Relaxed structures from a DFT study of O on Te's site at the perfect screw dislocation in CdTe (F-43m)

They can include metastable forms and reference structures, such as a clean host or a free molecule. Learned potentials proposed many of the starting structures, and made any amorphous part.

The defect in the dipole's cell (Cd288OTe287), relaxed in r2SCAN:
576
Lattice="24.4714 -22.6404 2.3182 23.7863 22.6404 -2.3204 0 0 18.5481" pbc="T T T"
Cd 16.931 11.811 -0.896
Cd 33.028 11.854 -0.887
Te 16.942 14.642 -0.898
Cd 30.338 8.066 -0.75
Cd 22.299 7.975 -0.653
Te 22.31 10.81 -0.68
Te 30.352 10.902 -0.705
Te 27.672 7.096 -0.637
Cd 24.977 11.779 -0.622
Te 24.977 14.613 -0.495
Cd 19.614 15.501 -0.545
Cd 27.64 15.587 -0.524
Te 19.555 18.32 -0.298
Te 27.578 18.417 -0.257
Cd 22.203 19.3 -0.194
Te 2.267 -0.484 0.23
Cd 30.618 -3.277 0.333
Cd 4.922 0.504 0.282
Cd 44.992 0.291 0.352
Te 36.194 -4.133 0.504
Cd 14.461 -3.306 0.486
Te 42.335 -0.734 0.495
Te 10.303 -0.436 0.504
Te 4.891 3.331 0.55
Cd 7.556 4.29 0.748
Cd 39.815 4.168 0.828
Te 7.567 7.125 0.798
Cd 36.052 -6.991 0.851
Te 39.741 7.015 0.998
Cd 38.952 -3.943 1.148
Cd 10.252 8.036 1.067
Cd 12.928 11.844 1.099
Te 37.041 3.452 1.185
Te 12.943 3.257 1.281
Te 15.602 7.041 1.317
Cd 34.348 8.083 1.309
Cd 11.923 -6.964 1.412
Cd 12.925 0.421 1.396
Te 18.281 10.816 1.426
Te 34.362 10.916 1.422
Cd 15.625 4.199 1.522
Cd 18.279 7.979 1.523
Te 9.249 -7.946 1.616
Te 31.68 7.14 1.568
Cd 20.962 11.729 1.638
Cd 28.999 11.829 1.628
Te 11.937 -4.128 1.725
Te 20.985 3.252 1.733
Cd 31.663 4.311 1.672
Te 23.653 7.052 1.674
Cd 26.32 8.021 1.684
Te 26.331 10.857 1.693
Te 29.009 3.332 1.809
Cd 23.653 4.218 1.812
Te 20.979 14.558 1.75
Te 28.998 14.665 1.78
Cd 23.636 15.538 1.838
Te 18.352 -0.564 1.856
Te 34.212 -0.481 1.946
Cd 36.653 0.825 1.88
Cd 6.452 -3.238 1.973
Cd 21.012 0.419 1.986
Te 26.378 -0.485 2.104
Cd 29.026 0.506 2.082
Te 23.575 18.365 2.1
Cd 26.23 19.349 2.092
Te 23.898 -4.27 2.491
Cd 18.53 -3.349 2.522
Cd 26.564 -3.301 2.518
Te 46.492 -0.536 2.607
Te 6.285 -0.448 2.576
Cd 0.892 0.452 2.56
Te 32.057 -4.186 2.658
Cd 23.952 -18.472 2.841
Te 29.353 -7.985 2.846
Cd 23.96 -7.099 2.778
Te 15.876 -4.298 2.813
Cd 34.77 -3.218 2.771
Cd 40.966 0.357 2.848
Cd 8.93 0.533 2.827
Te 21.291 -19.485 2.925
Te 26.675 -11.796 2.943
Te 21.294 -8.068 2.857
Cd 43.76 4.155 2.932
Te 23.982 -15.626 2.968
Cd 26.65 -14.639 2.969
Cd 21.306 -10.903 2.983
Cd 29.348 -10.825 3.016
Cd 32.029 -7.023 2.979
Cd 18.636 -14.69 3.1
Cd 15.929 -7.119 3.113
Te 41.082 3.203 3.137
Te 8.917 3.356 3.076
Te 18.632 -11.853 3.157
Te 34.725 -11.762 3.23
Te 37.414 -7.956 3.221
Te 38.37 -0.684 3.343
Cd 38.412 8.012 3.344
Te 11.591 7.061 3.41
Te 14.258 10.844 3.444
Cd 13.262 -10.809 3.522
Cd 11.592 4.219 3.568
Cd 35.665 4.364 3.567
Te 35.7 7.175 3.619
Cd 14.268 8.004 3.617
Te 13.259 -7.968 3.689
Cd 40.104 -7.054 3.738
Cd 16.94 11.747 3.735
Te 16.95 14.582 3.742
Te 40.008 -4.213 3.825
Te 14.312 -0.655 3.845
Cd 33.026 11.865 3.771
Te 16.956 3.214 3.869
Te 19.623 7.021 3.858
Cd 30.334 8.079 3.899
Te 30.35 10.913 3.941
Cd 7.887 -7.024 3.963
Te 33.031 3.351 3.96
Cd 19.625 4.182 4.031
Te 27.669 7.103 4.007
Cd 22.298 7.969 3.988
Te 22.31 10.805 3.963
Cd 24.977 11.777 4.017
Cd 16.956 0.365 4.129
Te 25.002 3.292 4.147
Cd 27.664 4.268 4.127
Cd 19.62 15.509 4.051
Cd 27.642 15.587 4.119
Cd 10.467 -3.18 4.178
Te 24.978 14.612 4.153
Te 7.821 -4.185 4.256
Cd 42.689 -3.364 4.333
Te 22.371 -0.514 4.34
Cd 32.968 0.518 4.306
Te 19.58 18.333 4.323
Te 30.339 -0.468 4.427
Cd 25.029 0.463 4.4
Te 27.585 18.418 4.392
Cd 22.233 19.307 4.435
Cd 22.537 -3.325 4.786
Te 2.284 -0.479 4.844
Te 19.88 -4.302 4.857
Te 27.94 -4.236 4.85
Cd 30.618 -3.272 4.92
Cd 4.937 0.506 4.911
Cd 45.124 0.397 4.956
Te 25.339 -19.359 5.147
Te 25.313 -8.031 5.106
Cd 27.982 -7.065 5.144
Cd 14.461 -3.305 5.126
Te 42.466 -0.586 5.065
Te 10.304 -0.439 5.142
Cd 28.005 -18.384 5.188
Cd 19.948 -7.126 5.171
Te 36.058 -4.157 5.202
Te 4.893 3.331 5.184
Te 28.011 -15.548 5.291
Cd 22.643 -14.676 5.29
Te 22.653 -11.836 5.298
Cd 25.323 -10.868 5.254
Te 33.385 -7.964 5.323
Te 19.972 -15.642 5.406
Cd 30.684 -14.588 5.421
Te 30.697 -11.75 5.351
Te 17.281 -8.066 5.423
Cd 7.559 4.285 5.383
Te 7.563 7.119 5.433
Cd 17.29 -10.9 5.486
Cd 33.378 -10.807 5.523
Cd 36.068 -7.008 5.509
Cd 39.751 4.214 5.475
Cd 37.119 0.533 5.641
Te 39.742 7.052 5.644
Cd 10.248 8.023 5.703
Cd 12.92 11.806 5.742
Te 14.605 -11.787 5.81
Te 37.052 3.352 5.803
Te 12.943 3.25 5.922
Cd 12.925 0.414 6.036
Te 15.603 7.028 5.962
Cd 34.355 8.08 5.98
Cd 11.924 -6.96 6.054
Te 18.283 10.8 6.073
Te 34.368 10.913 6.071
Cd 38.59 -3.189 6.183
Cd 15.626 4.188 6.162
Te 31.684 7.138 6.204
Cd 18.282 7.964 6.164
Te 9.247 -7.937 6.263
Cd 31.679 4.305 6.277
Te 23.649 7.053 6.318
Cd 26.317 8.025 6.329
Te 26.324 10.862 6.339
Cd 20.956 11.741 6.271
Cd 28.993 11.832 6.275
Te 11.936 -4.124 6.371
Te 20.981 3.26 6.376
Te 29.019 3.332 6.445
Te 20.955 14.574 6.375
Te 28.992 14.668 6.429
Te 18.352 -0.56 6.499
Te 34.474 -0.393 6.538
Cd 23.652 4.218 6.458
Cd 23.618 15.543 6.475
Cd 6.46 -3.239 6.616
Cd 21.011 0.426 6.634
Te 26.373 -0.484 6.743
Cd 29.019 0.505 6.729
Te 23.568 18.37 6.75
Cd 26.226 19.35 6.736
Te 23.888 -4.272 7.12
Cd 26.551 -3.301 7.131
Cd 18.534 -3.346 7.163
Te 46.552 -0.523 7.216
Te 6.289 -0.447 7.213
Cd 0.946 0.464 7.187
Te 31.956 -4.19 7.295
Cd 23.961 -7.099 7.413
Cd 34.6 -3.161 7.389
Cd 41.083 0.347 7.434
Cd 23.992 -18.433 7.481
Te 21.294 -8.064 7.493
Te 29.343 -7.985 7.482
Te 15.879 -4.297 7.451
Cd 8.934 0.532 7.466
Te 21.327 -19.407 7.556
Te 23.993 -15.594 7.606
Cd 26.663 -14.624 7.609
Te 26.672 -11.786 7.582
Cd 21.309 -10.899 7.619
Cd 32.02 -7.028 7.613
Cd 18.643 -14.679 7.739
Cd 29.345 -10.822 7.656
Te 41.085 3.199 7.746
Te 8.918 3.355 7.713
Te 18.635 -11.842 7.794
Cd 15.932 -7.118 7.751
Te 38.448 -0.67 7.787
Te 34.714 -11.776 7.865
Te 37.398 -7.997 7.869
Te 11.589 7.059 8.048
Cd 38.401 8.008 7.993
Te 14.257 10.834 8.09
Cd 13.267 -10.811 8.162
Cd 11.592 4.218 8.207
Cd 35.704 4.256 8.173
Te 13.262 -7.97 8.328
Te 35.717 7.093 8.253
Cd 14.266 7.996 8.259
Cd 40.077 -7.135 8.372
Te 40.093 -4.305 8.413
Cd 16.942 11.732 8.383
Cd 33.031 11.854 8.419
Te 16.94 14.563 8.394
Te 14.308 -0.654 8.488
Te 16.953 3.217 8.514
Te 19.614 7.034 8.512
Cd 30.341 8.066 8.538
Cd 7.882 -7.021 8.612
Te 33.033 3.366 8.586
Te 27.673 7.097 8.645
Cd 22.291 7.981 8.624
Te 22.296 10.818 8.602
Te 30.353 10.903 8.578
Cd 19.62 4.193 8.674
Cd 24.964 11.788 8.658
Cd 19.605 15.507 8.694
Cd 10.456 -3.179 8.825
Cd 16.952 0.368 8.769
Cd 33.046 0.539 8.82
Te 25.011 3.288 8.787
Cd 27.675 4.262 8.762
Te 24.958 14.623 8.796
Cd 27.624 15.595 8.761
Te 7.808 -4.182 8.911
Cd 42.721 -3.36 8.982
Te 22.382 -0.515 8.981
Te 30.401 -0.448 9.037
Te 19.564 18.327 8.987
Cd 25.044 0.457 9.053
Te 27.549 18.423 9.056
Cd 22.218 19.301 9.089
Cd 22.549 -3.326 9.429
Te 19.888 -4.301 9.496
Te 27.882 -4.239 9.486
Cd 30.534 -3.256 9.547
Te 2.296 -0.476 9.489
Te 42.573 -0.579 9.642
Cd 45.217 0.422 9.564
Cd 4.948 0.509 9.551
Te 25.307 -8.031 9.745
Te 36.094 -4.133 9.748
Te 25.357 -19.348 9.785
Cd 28.021 -18.376 9.827
Cd 19.949 -7.126 9.81
Cd 27.979 -7.069 9.783
Cd 14.462 -3.306 9.763
Te 10.296 -0.437 9.788
Te 4.9 3.334 9.825
Cd 19.97 -18.476 9.892
Te 28.018 -15.541 9.93
Cd 22.644 -14.67 9.931
Te 22.649 -11.831 9.938
Cd 25.32 -10.866 9.895
Te 19.973 -15.633 10.046
Te 30.698 -11.747 9.989
Te 33.38 -7.966 9.954
Cd 7.564 4.289 10.022
Cd 30.69 -14.584 10.059
Cd 17.289 -10.904 10.126
Te 17.282 -8.069 10.062
Cd 36.046 -6.958 10.12
Cd 39.77 4.168 10.105
Te 7.564 7.122 10.073
Cd 33.38 -10.808 10.159
Cd 37.017 0.384 10.206
Te 39.737 7.011 10.28
Cd 10.248 8.027 10.341
Te 37.084 3.219 10.415
Cd 12.907 11.815 10.372
Te 14.604 -11.793 10.454
Te 12.942 3.256 10.564
Te 15.6 7.042 10.612
Cd 34.384 8.029 10.607
Cd 11.926 -6.966 10.692
Cd 38.769 -3.312 10.708
Cd 12.919 0.419 10.676
Te 34.375 10.871 10.707
Cd 15.623 4.2 10.805
Te 31.695 7.126 10.844
Cd 18.273 7.996 10.816
Te 18.26 10.836 10.752
Te 9.251 -7.946 10.903
Cd 31.685 4.294 10.914
Te 23.647 7.055 10.949
Cd 20.946 11.745 10.918
Cd 28.993 11.829 10.904
Te 11.939 -4.129 11.005
Te 20.982 3.255 11.008
Cd 26.314 8.024 10.958
Te 26.325 10.86 10.966
Te 20.941 14.578 11.02
Te 18.349 -0.565 11.135
Te 34.42 -0.442 11.133
Te 29.028 3.322 11.084
Cd 23.65 4.22 11.087
Te 28.993 14.665 11.056
Cd 23.601 15.558 11.122
Cd 6.427 -3.236 11.266
Cd 21.007 0.421 11.266
Te 26.422 -0.48 11.383
Cd 29.085 0.492 11.359
Te 23.485 18.379 11.446
Cd 26.155 19.349 11.399
Te 23.899 -4.268 11.77
Cd 18.534 -3.351 11.8
Cd 26.564 -3.296 11.804
Cd 0.956 0.466 11.832
Te 31.882 -4.216 11.894
Cd 34.522 -3.231 11.881
Te 46.563 -0.524 11.86
Te 6.275 -0.443 11.866
Cd 41.185 0.292 12.001
Cd 24.006 -18.421 12.117
Te 21.293 -8.066 12.132
Te 29.336 -7.991 12.122
Cd 23.96 -7.097 12.054
Te 15.879 -4.302 12.089
Cd 8.922 0.537 12.111
Te 21.339 -19.392 12.19
Te 24 -15.586 12.244
Cd 26.67 -14.621 12.249
Te 26.673 -11.784 12.221
Cd 32.016 -7.046 12.248
Te 38.605 -0.85 12.163
Cd 43.748 4.149 12.211
Cd 21.303 -10.901 12.26
Cd 29.347 -10.826 12.297
Cd 18.631 -14.691 12.38
Te 18.63 -11.853 12.434
Cd 15.931 -7.124 12.39
Te 41.087 3.149 12.384
Te 8.918 3.362 12.356
Te 34.706 -11.774 12.505
Te 37.371 -7.991 12.487
Cd 38.403 7.977 12.627
Te 11.593 7.075 12.688
Te 14.252 10.876 12.732
Cd 13.263 -10.821 12.805
Cd 11.591 4.231 12.847
Cd 35.722 4.154 12.765
Te 35.733 7.013 12.883
Cd 14.264 8.032 12.903
Te 13.262 -7.98 12.967
Cd 33.029 11.853 13.034
Cd 40.059 -7.228 13.053
Te 40.073 -4.409 13.093
Te 14.308 -0.656 13.123
Te 16.954 3.215 13.149
Te 19.621 7.027 13.141
Cd 16.923 11.799 13.073
Te 16.899 14.64 13.131
Cd 7.88 -7.021 13.242
Te 33.043 3.349 13.231
Cd 30.335 8.067 13.162
Te 22.304 10.814 13.234
Te 30.351 10.902 13.208
Cd 19.623 4.187 13.306
Te 27.669 7.098 13.275
Cd 22.294 7.979 13.261
Cd 24.971 11.783 13.288
Cd 19.592 15.515 13.33
Cd 16.952 0.366 13.405
Te 25.006 3.288 13.416
Cd 27.667 4.264 13.386
Te 24.966 14.617 13.421
Cd 27.631 15.587 13.391
Te 7.815 -4.183 13.536
Cd 10.462 -3.178 13.453
Cd 33.109 0.531 13.465
Te 22.382 -0.519 13.61
Cd 42.659 -3.404 13.652
Te 30.457 -0.459 13.688
Cd 25.042 0.457 13.667
Te 19.376 18.314 13.734
Te 27.569 18.417 13.664
Cd 22.048 19.288 13.779
Te 19.885 -4.307 14.135
Te 27.939 -4.226 14.144
Cd 22.544 -3.329 14.07
Cd 30.616 -3.265 14.234
Te 2.263 -0.476 14.156
Cd 45.214 0.405 14.209
Cd 4.92 0.51 14.201
Te 35.909 -4.126 14.278
Te 42.573 -0.607 14.279
Te 25.362 -19.346 14.423
Te 25.312 -8.026 14.383
Cd 19.946 -7.132 14.449
Cd 27.982 -7.058 14.422
Cd 14.462 -3.307 14.398
Te 10.299 -0.438 14.422
Cd 28.025 -18.371 14.467
Cd 25.32 -10.863 14.534
Cd 38.361 -2.683 14.531
Te 4.901 3.34 14.466
Te 28.027 -15.536 14.57
Cd 22.64 -14.674 14.569
Te 22.649 -11.834 14.576
Te 30.713 -11.736 14.629
Te 33.404 -7.941 14.593
Te 19.97 -15.646 14.682
Cd 30.699 -14.574 14.701
Te 17.279 -8.08 14.7
Cd 7.565 4.309 14.662
Te 7.59 7.148 14.712
Cd 17.282 -10.917 14.766
Cd 33.393 -10.783 14.806
Cd 36.094 -6.96 14.781
Cd 39.823 4.149 14.764
Te 39.744 6.992 14.92
Cd 10.273 8.087 14.976
Cd 12.976 11.977 15.007
Te 14.601 -11.82 15.092
Te 37.087 3.297 15.136
Te 12.943 3.256 15.198
Te 15.603 7.041 15.239
Cd 34.372 8.039 15.191
Cd 11.924 -6.966 15.325
Cd 12.921 0.419 15.311
Te 34.369 10.878 15.324
Cd 15.624 4.2 15.438
Cd 18.281 7.977 15.446
Te 18.286 10.813 15.372
Te 9.25 -7.949 15.53
Cd 31.667 4.299 15.547
Te 31.69 7.129 15.468
Cd 20.962 11.754 15.549
Cd 28.995 11.827 15.538
Te 11.938 -4.13 15.638
Te 20.984 3.253 15.643
Te 23.651 7.051 15.584
Cd 26.317 8.023 15.594
Te 26.327 10.858 15.601
Te 29.015 3.323 15.71
Cd 23.652 4.217 15.722
Te 20.947 14.581 15.655
Te 28.997 14.662 15.688
Te 18.353 -0.565 15.769
Cd 36.937 0.616 15.83
Cd 23.609 15.538 15.75
Cd 6.443 -3.233 15.888
Te 34.348 -0.442 15.897
Cd 21.012 0.42 15.898
Te 26.399 -0.486 16.005
Cd 29.052 0.494 15.956
Te 23.538 18.366 16.012
Cd 26.197 19.347 16.001
Te 23.903 -4.271 16.406
Cd 18.531 -3.351 16.436
Cd 26.57 -3.301 16.438
Te 6.279 -0.444 16.497
Cd 0.876 0.437 16.495
Te 32.003 -4.189 16.593
Cd 34.689 -3.228 16.633
Te 46.467 -0.539 16.557
Cd 41.153 0.206 16.64
Cd 23.96 -7.1 16.692
Te 15.877 -4.302 16.724
Cd 8.925 0.54 16.742
Te 21.334 -19.406 16.827
Cd 23.998 -18.427 16.753
Te 21.294 -8.071 16.77
Te 29.347 -7.98 16.758
Te 23.997 -15.591 16.881
Cd 26.667 -14.62 16.884
Te 26.676 -11.782 16.857
Cd 21.303 -10.907 16.898
Cd 29.35 -10.819 16.93
Cd 32.025 -7.031 16.88
Te 38.702 -1.202 16.882
Cd 43.742 4.115 16.857
Cd 18.637 -14.701 17.02
Cd 15.929 -7.124 17.024
Te 41.085 3.076 17.037
Te 8.919 3.365 16.989
Te 18.63 -11.862 17.073
Te 34.777 -11.704 17.139
Te 37.528 -7.802 17.136
Te 11.595 7.081 17.318
Cd 38.41 7.999 17.255
Te 14.259 10.883 17.346
Cd 13.261 -10.821 17.433
Cd 35.645 4.313 17.412
Cd 11.592 4.236 17.477
Te 35.705 7.133 17.517
Cd 14.267 8.039 17.524
Te 13.26 -7.98 17.6
Cd 40.193 -6.65 17.692
Te 14.311 -0.656 17.757
Te 16.956 3.214 17.782
Te 19.626 7.019 17.775
Cd 7.884 -7.021 17.872
Te 33.007 3.38 17.876
Cd 19.625 4.181 17.942
Cd 16.954 0.365 18.038
Cd 27.669 4.262 18.026
Cd 10.464 -3.176 18.086
Cd 32.934 0.568 18.135
Te 25.007 3.288 18.053
Te 7.819 -4.183 18.165
Te 22.382 -0.517 18.246
O 40.392 -4.608 18.309
Te 30.336 -0.476 18.324
Cd 25.043 0.458 18.302
Cd 42.285 -3.608 18.403
Cd 22.544 -3.327 18.702
Te 19.885 -4.304 18.769
Te 27.942 -4.234 18.779
Te 25.313 -8.034 19.02
Te 25.337 -19.368 19.063
Cd 28.002 -18.387 19.103
Cd 19.947 -7.129 19.084
Cd 27.983 -7.066 19.061
Te 28.017 -15.549 19.204
Cd 22.632 -14.69 19.208
Te 22.647 -11.848 19.213
Cd 25.316 -10.872 19.171
Te 33.387 -7.959 19.229
Te 19.964 -15.676 19.322
Cd 30.689 -14.584 19.333
Te 30.709 -11.744 19.26
Te 17.279 -8.072 19.335
Cd 17.286 -10.906 19.399
Cd 33.393 -10.806 19.431
Te 14.602 -11.8 19.724
